Relaxed structures from a DFT study of the fcc Ir(001) / 6.8 Cl atoms per nm² / fcc Ir(001) junction

They can include metastable forms and reference structures, such as a clean host or a free molecule. Learned potentials proposed many of the starting structures, and made any amorphous part.

The stack (Cl4Ir81), relaxed in r2SCAN under constraints:
85
Lattice="7.69 0 0 0 7.69 0 0 0 33" pbc="T T F"
Ir 1.922 0 6.5
Ir 5.767 0 6.5
Ir 0 1.922 6.5
Ir 3.845 1.922 6.5
Ir 1.922 3.845 6.5
Ir 5.767 3.845 6.5
Ir 0 5.767 6.5
Ir 3.845 5.767 6.5
Ir 0 0 8.422
Ir 3.845 0 8.422
Ir 1.922 1.922 8.422
Ir 5.767 1.922 8.422
Ir 0 3.845 8.422
Ir 3.845 3.845 8.422
Ir 1.922 5.767 8.422
Ir 5.767 5.767 8.422
Ir 1.916 0.004 10.332
Ir 0.003 1.918 10.328
Ir 3.849 1.929 10.334
Ir 1.926 3.845 10.327
Ir 5.769 3.84 10.318
Ir 3.855 5.761 10.346
Ir 5.768 0.011 10.384
Ir 7.686 5.764 10.358
Ir 3.84 7.686 12.244
Ir 7.657 0.008 12.322
Ir 1.917 1.898 12.251
Ir 5.788 1.925 12.268
Ir 3.863 3.836 12.261
Ir 0.005 3.851 12.26
Ir 1.911 5.766 12.262
Ir 5.766 5.78 12.3
Ir 1.87 0.035 14.145
Ir 3.821 1.896 14.118
Ir 0.048 5.709 14.139
Ir 3.851 5.699 14.115
Ir 0.039 1.976 14.167
Ir 1.962 3.839 14.188
Ir 5.788 3.874 14.192
Cl 4.956 0.182 15.18
Ir 1.939 2.005 16.103
Ir 3.891 3.747 16.053
Ir 0.086 3.827 16.082
Cl 7.182 6.783 16.137
Ir 5.9 2.081 16.161
Cl 2.525 6.579 16.153
Ir 0.035 1.985 18.033
Ir 3.884 2.029 18.03
Ir 5.856 3.847 18.031
Ir 2.017 3.855 18.026
Ir 1.891 0.148 18.054
Ir 0.173 5.705 18.055
Cl 4.858 6.734 18.071
Ir 0.056 0.051 19.901
Ir 3.857 0.095 19.904
Ir 1.981 1.986 19.942
Ir 5.833 1.965 19.923
Ir 0.08 3.879 19.944
Ir 3.911 3.897 19.928
Ir 1.998 5.812 19.9
Ir 5.894 5.761 19.914
Ir 1.999 0.045 21.845
Ir 5.834 0.063 21.818
Ir 0.063 5.814 21.846
Ir 3.919 5.795 21.816
Ir 0.065 1.955 21.867
Ir 3.921 1.963 21.863
Ir 1.995 3.898 21.862
Ir 5.833 3.89 21.862
Ir 0.071 0.044 23.764
Ir 3.916 0.044 23.764
Ir 1.994 1.966 23.764
Ir 5.839 1.966 23.764
Ir 0.071 3.889 23.764
Ir 3.916 3.889 23.764
Ir 1.994 5.811 23.764
Ir 5.839 5.811 23.764
Ir 1.994 0.044 25.687
Ir 5.839 0.044 25.687
Ir 0.071 1.966 25.687
Ir 3.916 1.966 25.687
Ir 1.994 3.889 25.687
Ir 5.839 3.889 25.687
Ir 0.071 5.811 25.687
Ir 3.916 5.811 25.687

The stack (Cl4Ir81), relaxed in r2SCAN under constraints:
85
Lattice="7.69 0 0 0 7.69 0 0 0 33" pbc="T T F"
Ir 1.922 0 6.5
Ir 5.767 0 6.5
Ir 0 1.922 6.5
Ir 3.845 1.922 6.5
Ir 1.922 3.845 6.5
Ir 5.767 3.845 6.5
Ir 0 5.767 6.5
Ir 3.845 5.767 6.5
Ir 0 0 8.422
Ir 3.845 0 8.422
Ir 1.922 1.922 8.422
Ir 5.767 1.922 8.422
Ir 0 3.845 8.422
Ir 3.845 3.845 8.422
Ir 1.922 5.767 8.422
Ir 5.767 5.767 8.422
Ir 1.919 0.006 10.337
Ir 5.772 0 10.339
Ir 0.011 1.923 10.324
Ir 1.918 3.85 10.346
Ir 5.775 3.841 10.348
Ir 7.685 5.768 10.33
Ir 3.852 1.933 10.357
Ir 3.837 5.758 10.354
Ir 7.687 0.006 12.246
Ir 3.843 0.002 12.276
Ir 1.917 1.919 12.302
Ir 5.758 1.951 12.273
Ir 3.858 3.848 12.301
Ir 7.689 3.848 12.271
Ir 1.926 5.743 12.265
Ir 5.775 5.776 12.289
Ir 5.798 0.016 14.145
Ir 3.771 5.839 14.133
Ir 1.889 7.682 14.136
Ir 3.931 1.841 14.155
Ir 0.027 1.91 14.174
Ir 5.821 3.828 14.226
Ir 1.873 3.892 14.22
Ir 7.666 5.786 14.182
Cl 2.803 2.634 15.993
Ir 5.938 1.901 16.087
Ir 7.68 3.856 16.138
Cl 4.877 4.989 16.062
Ir 1.751 5.836 16.079
Ir 7.665 7.683 16.065
Cl 3.821 7.67 16.913
Ir 7.605 5.801 18.012
Ir 1.831 0.009 18.105
Ir 5.777 0.058 18.137
Ir 7.682 1.915 18.084
Ir 5.887 3.798 18.072
Cl 2.8 4.612 18.116
Ir 1.885 5.779 19.933
Ir 5.752 5.757 19.925
Ir 3.837 0.004 19.995
Ir 1.914 1.899 19.975
Ir 5.754 1.919 19.961
Ir 0.002 3.838 19.958
Ir 3.923 3.759 19.981
Ir 7.67 7.689 19.955
Ir 0.001 1.909 21.893
Ir 3.846 1.919 21.872
Ir 1.908 3.835 21.857
Ir 5.772 3.843 21.889
Ir 0.001 5.756 21.886
Ir 3.843 5.759 21.859
Ir 1.936 7.671 21.881
Ir 5.757 7.679 21.887
Ir 1.922 1.915 23.796
Ir 5.767 1.915 23.796
Ir 0 3.838 23.796
Ir 3.845 3.838 23.796
Ir 1.922 5.76 23.796
Ir 5.767 5.76 23.796
Ir 0 7.683 23.796
Ir 3.845 7.683 23.796
Ir 0 1.915 25.718
Ir 3.845 1.915 25.718
Ir 1.922 3.838 25.718
Ir 5.767 3.838 25.718
Ir 0 5.76 25.718
Ir 3.845 5.76 25.718
Ir 1.922 7.683 25.718
Ir 5.767 7.683 25.718

One of the parted halves (Cl2Ir39), relaxed in r2SCAN with the first 16 atoms held:
41
Lattice="7.69 0 0 0 7.69 0 0 0 33" pbc="T T F"
Ir 1.922 0 6.5
Ir 5.767 0 6.5
Ir 0 1.922 6.5
Ir 3.845 1.922 6.5
Ir 1.922 3.845 6.5
Ir 5.767 3.845 6.5
Ir 0 5.767 6.5
Ir 3.845 5.767 6.5
Ir 0 0 8.422
Ir 3.845 0 8.422
Ir 1.922 1.922 8.422
Ir 5.767 1.922 8.422
Ir 0 3.845 8.422
Ir 3.845 3.845 8.422
Ir 1.922 5.767 8.422
Ir 5.767 5.767 8.422
Ir 5.767 0.003 10.336
Ir 7.687 1.913 10.33
Ir 5.778 3.841 10.338
Ir 0.003 5.767 10.336
Ir 3.84 5.778 10.338
Ir 1.914 7.687 10.33
Ir 3.842 1.925 10.361
Ir 1.925 3.842 10.361
Ir 0.001 0.001 12.203
Ir 5.739 5.74 12.214
Ir 3.841 0.042 12.323
Ir 1.935 1.937 12.288
Ir 5.713 1.956 12.283
Ir 0.039 3.843 12.32
Ir 3.817 3.817 12.256
Ir 1.958 5.712 12.285
Ir 7.627 1.869 14.083
Ir 5.838 3.872 14.086
Ir 3.873 5.839 14.086
Ir 7.664 5.785 14.071
Ir 1.866 7.628 14.083
Ir 5.786 7.666 14.069
Ir 7.661 7.662 15.785
Cl 4.316 4.316 15.86
Cl 7.574 7.576 17.969

One of the parted halves (Cl2Ir39), relaxed in r2SCAN with the first 16 atoms held:
41
Lattice="7.69 0 0 0 7.69 0 0 0 33" pbc="T T F"
Ir 3.84 0.002 23.557
Ir 7.685 0.002 23.557
Ir 1.917 1.925 23.557
Ir 5.762 1.925 23.557
Ir 3.84 3.847 23.557
Ir 7.685 3.847 23.557
Ir 1.917 5.77 23.557
Ir 5.762 5.77 23.557
Ir 1.917 0.002 25.479
Ir 5.762 0.002 25.479
Ir 3.84 1.925 25.479
Ir 7.685 1.925 25.479
Ir 1.917 3.847 25.479
Ir 5.762 3.847 25.479
Ir 3.84 5.77 25.479
Ir 7.685 5.77 25.479
Cl 5.849 5.867 14.008
Cl 1.444 1.452 16.119
Ir 5.787 5.795 16.193
Ir 7.613 1.897 17.893
Ir 5.824 3.901 17.897
Ir 3.895 5.831 17.898
Ir 7.664 5.794 17.908
Ir 1.888 7.62 17.893
Ir 5.787 7.673 17.907
Ir 3.804 0.057 19.694
Ir 5.722 1.926 19.659
Ir 1.945 1.953 19.724
Ir 0.049 3.813 19.695
Ir 3.826 3.832 19.692
Ir 1.92 5.727 19.656
Ir 0.022 0.029 19.765
Ir 5.76 5.769 19.777
Ir 5.759 0.002 21.643
Ir 3.837 1.927 21.618
Ir 7.674 1.929 21.641
Ir 1.92 3.845 21.618
Ir 5.765 3.856 21.65
Ir 3.848 5.772 21.65
Ir 7.685 5.766 21.644
Ir 1.922 7.682 21.641

One of the parted halves (Cl3Ir38), relaxed in r2SCAN with the first 16 atoms held:
41
Lattice="7.69 0 0 0 7.69 0 0 0 33" pbc="T T F"
Ir 1.922 0 6.5
Ir 5.767 0 6.5
Ir 0 1.922 6.5
Ir 3.845 1.922 6.5
Ir 1.922 3.845 6.5
Ir 5.767 3.845 6.5
Ir 0 5.767 6.5
Ir 3.845 5.767 6.5
Ir 0 0 8.422
Ir 3.845 0 8.422
Ir 1.922 1.922 8.422
Ir 5.767 1.922 8.422
Ir 0 3.845 8.422
Ir 3.845 3.845 8.422
Ir 1.922 5.767 8.422
Ir 5.767 5.767 8.422
Ir 1.922 0.003 10.332
Ir 5.764 0.008 10.337
Ir 0.003 1.922 10.334
Ir 5.765 3.841 10.332
Ir 0.008 5.764 10.337
Ir 3.841 5.765 10.332
Ir 3.836 1.923 10.354
Ir 1.923 3.835 10.354
Ir 7.687 7.686 12.229
Ir 3.845 0.039 12.267
Ir 1.927 1.928 12.297
Ir 5.766 1.937 12.266
Ir 0.038 3.846 12.265
Ir 3.831 3.83 12.265
Ir 1.937 5.764 12.267
Ir 5.775 5.776 12.335
Ir 5.756 0.005 14.076
Ir 7.684 1.923 14.072
Ir 5.79 3.874 14.076
Ir 0.004 5.753 14.077
Ir 3.875 5.789 14.074
Ir 1.923 7.683 14.072
Cl 5.605 1.945 15.62
Cl 1.943 5.612 15.622
Cl 1.689 1.689 15.765

One of the parted halves (Cl2Ir40), relaxed in r2SCAN with the first 16 atoms held:
42
Lattice="7.69 0 0 0 7.69 0 0 0 33" pbc="T T F"
Ir 3.84 0.002 23.557
Ir 7.685 0.002 23.557
Ir 1.917 1.925 23.557
Ir 5.762 1.925 23.557
Ir 3.84 3.847 23.557
Ir 7.685 3.847 23.557
Ir 1.917 5.77 23.557
Ir 5.762 5.77 23.557
Ir 1.917 0.002 25.479
Ir 5.762 0.002 25.479
Ir 3.84 1.925 25.479
Ir 7.685 1.925 25.479
Ir 1.917 3.847 25.479
Ir 5.762 3.847 25.479
Ir 3.84 5.77 25.479
Ir 7.685 5.77 25.479
Cl 6.649 7.007 14.166
Cl 5.045 3.613 15.564
Ir 5.824 5.788 16.092
Ir 7.651 0.006 16.173
Ir 5.744 0.006 17.907
Ir 7.657 1.859 17.904
Ir 5.833 3.873 17.858
Ir 0.012 5.773 17.903
Ir 3.878 5.858 17.904
Ir 1.863 7.658 17.899
Ir 3.838 0.053 19.666
Ir 1.929 1.951 19.699
Ir 5.718 1.95 19.695
Ir 0.022 3.84 19.658
Ir 3.82 3.831 19.71
Ir 1.941 5.719 19.667
Ir 7.687 0.009 19.787
Ir 5.743 5.735 19.773
Ir 3.835 1.916 21.598
Ir 7.676 1.92 21.649
Ir 1.92 3.85 21.603
Ir 5.774 3.849 21.644
Ir 3.845 5.781 21.647
Ir 1.909 7.681 21.647
Ir 5.769 0.002 21.663
Ir 7.68 5.774 21.655

One of the parted halves (Cl2Ir38), relaxed in r2SCAN with the first 16 atoms held:
40
Lattice="7.69 0 0 0 7.69 0 0 0 33" pbc="T T F"
Ir 1.922 0 6.5
Ir 5.767 0 6.5
Ir 0 1.922 6.5
Ir 3.845 1.922 6.5
Ir 1.922 3.845 6.5
Ir 5.767 3.845 6.5
Ir 0 5.767 6.5
Ir 3.845 5.767 6.5
Ir 0 0 8.422
Ir 3.845 0 8.422
Ir 1.922 1.922 8.422
Ir 5.767 1.922 8.422
Ir 0 3.845 8.422
Ir 3.845 3.845 8.422
Ir 1.922 5.767 8.422
Ir 5.767 5.767 8.422
Ir 5.76 0.008 10.346
Ir 3.836 1.932 10.338
Ir 7.685 1.925 10.34
Ir 1.932 3.836 10.337
Ir 5.774 3.842 10.34
Ir 0.009 5.76 10.346
Ir 3.842 5.772 10.34
Ir 1.927 7.685 10.34
Ir 0.015 0.014 12.22
Ir 5.755 5.754 12.22
Ir 3.823 0.045 12.312
Ir 1.943 1.942 12.251
Ir 5.727 1.944 12.309
Ir 0.043 3.824 12.309
Ir 3.827 3.826 12.251
Ir 1.946 5.722 12.312
Ir 7.677 5.78 14.022
Ir 5.782 7.678 14.022
Ir 7.615 1.877 14.093
Ir 5.845 3.891 14.093
Ir 3.893 5.843 14.092
Ir 1.877 7.614 14.092
Cl 1.466 1.465 15.85
Cl 4.305 4.304 15.851

One of the parted halves (Cl2Ir40), relaxed in r2SCAN with the first 16 atoms held:
42
Lattice="7.69 0 0 0 7.69 0 0 0 33" pbc="T T F"
Ir 3.84 0.002 23.557
Ir 7.685 0.002 23.557
Ir 1.917 1.925 23.557
Ir 5.762 1.925 23.557
Ir 3.84 3.847 23.557
Ir 7.685 3.847 23.557
Ir 1.917 5.77 23.557
Ir 5.762 5.77 23.557
Ir 1.917 0.002 25.479
Ir 5.762 0.002 25.479
Ir 3.84 1.925 25.479
Ir 7.685 1.925 25.479
Ir 1.917 3.847 25.479
Ir 5.762 3.847 25.479
Ir 3.84 5.77 25.479
Ir 7.685 5.77 25.479
Cl 6.435 6.815 14.168
Cl 2.149 0.716 15.563
Ir 7.664 7.63 16.092
Ir 5.756 5.801 16.173
Ir 5.759 0.019 17.909
Ir 7.595 1.887 17.906
Ir 5.797 3.9 17.9
Ir 3.905 5.798 17.904
Ir 7.68 5.751 17.904
Ir 1.889 7.622 17.858
Ir 3.811 0.048 19.692
Ir 1.931 1.946 19.709
Ir 5.712 1.924 19.669
Ir 0.042 3.825 19.669
Ir 3.812 3.835 19.699
Ir 1.924 5.74 19.656
Ir 0.029 0.021 19.774
Ir 5.754 5.767 19.788
Ir 3.847 1.929 21.598
Ir 7.672 1.919 21.647
Ir 1.915 3.845 21.604
Ir 5.774 3.856 21.648
Ir 3.843 5.778 21.65
Ir 1.915 7.681 21.645
Ir 7.68 5.776 21.656
Ir 5.761 7.685 21.664

One of the parted halves (Cl2Ir40), relaxed in r2SCAN with the first 16 atoms held:
42
Lattice="7.69 0 0 0 7.69 0 0 0 33" pbc="T T F"
Ir 1.922 0 6.5
Ir 5.767 0 6.5
Ir 0 1.922 6.5
Ir 3.845 1.922 6.5
Ir 1.922 3.845 6.5
Ir 5.767 3.845 6.5
Ir 0 5.767 6.5
Ir 3.845 5.767 6.5
Ir 0 0 8.422
Ir 3.845 0 8.422
Ir 1.922 1.922 8.422
Ir 5.767 1.922 8.422
Ir 0 3.845 8.422
Ir 3.845 3.845 8.422
Ir 1.922 5.767 8.422
Ir 5.767 5.767 8.422
Ir 5.774 -0.001 10.316
Ir 7.681 1.918 10.33
Ir 5.779 3.847 10.335
Ir 3.85 5.779 10.332
Ir 7.685 5.772 10.325
Ir 1.914 7.678 10.333
Ir 3.84 1.913 10.381
Ir 1.925 3.847 10.376
Ir 0.002 0.007 12.192
Ir 5.748 5.733 12.206
Ir 3.843 0.05 12.314
Ir 1.934 1.949 12.281
Ir 5.723 1.948 12.286
Ir 0.027 3.838 12.321
Ir 3.825 3.829 12.269
Ir 1.946 5.717 12.312
Ir 5.75 0.002 14.073
Ir 7.662 1.856 14.076
Ir 5.838 3.871 14.121
Ir 0.018 5.77 14.076
Ir 3.883 5.855 14.075
Ir 1.868 7.655 14.08
Ir 7.657 0.004 15.807
Ir 5.829 5.785 15.888
Cl 5.054 3.609 16.415
Cl 6.679 6.981 17.818

One of the parted halves (Cl2Ir38), relaxed in r2SCAN with the first 16 atoms held:
40
Lattice="7.69 0 0 0 7.69 0 0 0 33" pbc="T T F"
Ir 3.84 0.002 23.557
Ir 7.685 0.002 23.557
Ir 1.917 1.925 23.557
Ir 5.762 1.925 23.557
Ir 3.84 3.847 23.557
Ir 7.685 3.847 23.557
Ir 1.917 5.77 23.557
Ir 5.762 5.77 23.557
Ir 1.917 0.002 25.479
Ir 5.762 0.002 25.479
Ir 3.84 1.925 25.479
Ir 7.685 1.925 25.479
Ir 1.917 3.847 25.479
Ir 5.762 3.847 25.479
Ir 3.84 5.77 25.479
Ir 7.685 5.77 25.479
Cl 1.456 1.464 16.126
Cl 4.312 4.318 16.123
Ir 7.61 1.879 17.886
Ir 5.842 3.894 17.885
Ir 3.889 5.849 17.886
Ir 1.871 7.616 17.887
Ir 7.673 5.782 17.958
Ir 5.776 7.682 17.959
Ir 3.818 0.048 19.668
Ir 1.937 1.944 19.728
Ir 5.722 1.948 19.671
Ir 0.038 3.826 19.672
Ir 3.822 3.829 19.728
Ir 1.942 5.726 19.667
Ir 0.01 0.017 19.76
Ir 5.75 5.757 19.759
Ir 5.755 0.011 21.633
Ir 3.831 1.935 21.642
Ir 7.68 1.928 21.639
Ir 1.928 3.838 21.641
Ir 5.769 3.845 21.639
Ir 0.004 5.762 21.633
Ir 3.837 5.775 21.64
Ir 1.922 7.688 21.64

One of the parted halves (Cl3Ir38), relaxed in r2SCAN with the first 16 atoms held:
41
Lattice="7.69 0 0 0 7.69 0 0 0 33" pbc="T T F"
Ir 1.922 0 6.5
Ir 5.767 0 6.5
Ir 0 1.922 6.5
Ir 3.845 1.922 6.5
Ir 1.922 3.845 6.5
Ir 5.767 3.845 6.5
Ir 0 5.767 6.5
Ir 3.845 5.767 6.5
Ir 0 0 8.422
Ir 3.845 0 8.422
Ir 1.922 1.922 8.422
Ir 5.767 1.922 8.422
Ir 0 3.845 8.422
Ir 3.845 3.845 8.422
Ir 1.922 5.767 8.422
Ir 5.767 5.767 8.422
Ir 5.764 0.001 10.345
Ir 3.837 1.936 10.335
Ir 7.688 1.945 10.332
Ir 1.928 3.831 10.343
Ir 5.774 3.845 10.342
Ir 3.841 5.764 10.342
Ir 1.921 7.689 10.333
Ir 0.01 5.757 10.354
Ir 5.759 5.752 12.224
Ir 0.008 7.68 12.234
Ir 3.823 0.04 12.291
Ir 1.951 1.937 12.252
Ir 5.738 1.929 12.301
Ir 0.029 3.814 12.327
Ir 3.86 3.822 12.263
Ir 1.929 5.727 12.286
Ir 5.761 7.678 14.01
Ir 7.627 1.826 14.083
Ir 5.781 3.855 14.124
Ir 0.023 5.824 14.084
Ir 3.876 5.838 14.07
Ir 1.909 7.618 14.083
Cl 3.963 4.161 15.724
Cl 1.471 1.408 15.864
Cl 7.342 4.514 15.965

One of the parted halves (ClIr40), relaxed in r2SCAN with the first 16 atoms held:
41
Lattice="7.69 0 0 0 7.69 0 0 0 33" pbc="T T F"
Ir 3.84 0.002 23.557
Ir 7.685 0.002 23.557
Ir 1.917 1.925 23.557
Ir 5.762 1.925 23.557
Ir 3.84 3.847 23.557
Ir 7.685 3.847 23.557
Ir 1.917 5.77 23.557
Ir 5.762 5.77 23.557
Ir 1.917 0.002 25.479
Ir 5.762 0.002 25.479
Ir 3.84 1.925 25.479
Ir 7.685 1.925 25.479
Ir 1.917 3.847 25.479
Ir 5.762 3.847 25.479
Ir 3.84 5.77 25.479
Ir 7.685 5.77 25.479
Cl 6.727 6.727 14.215
Ir 5.766 5.773 16.174
Ir 7.681 7.689 16.174
Ir 5.74 0.025 17.91
Ir 7.637 1.871 17.896
Ir 5.81 3.9 17.896
Ir 0.016 5.748 17.909
Ir 3.895 5.817 17.895
Ir 1.863 7.645 17.895
Ir 3.824 0.051 19.667
Ir 1.935 1.943 19.705
Ir 5.715 1.939 19.67
Ir 0.042 3.833 19.669
Ir 3.822 3.829 19.705
Ir 1.933 5.721 19.667
Ir 0.005 0.013 19.783
Ir 5.752 5.76 19.783
Ir 3.84 1.924 21.606
Ir 7.672 1.92 21.647
Ir 1.917 3.848 21.606
Ir 5.775 3.852 21.647
Ir 3.844 5.782 21.647
Ir 1.913 7.68 21.647
Ir 7.68 5.775 21.659
Ir 5.767 7.687 21.66
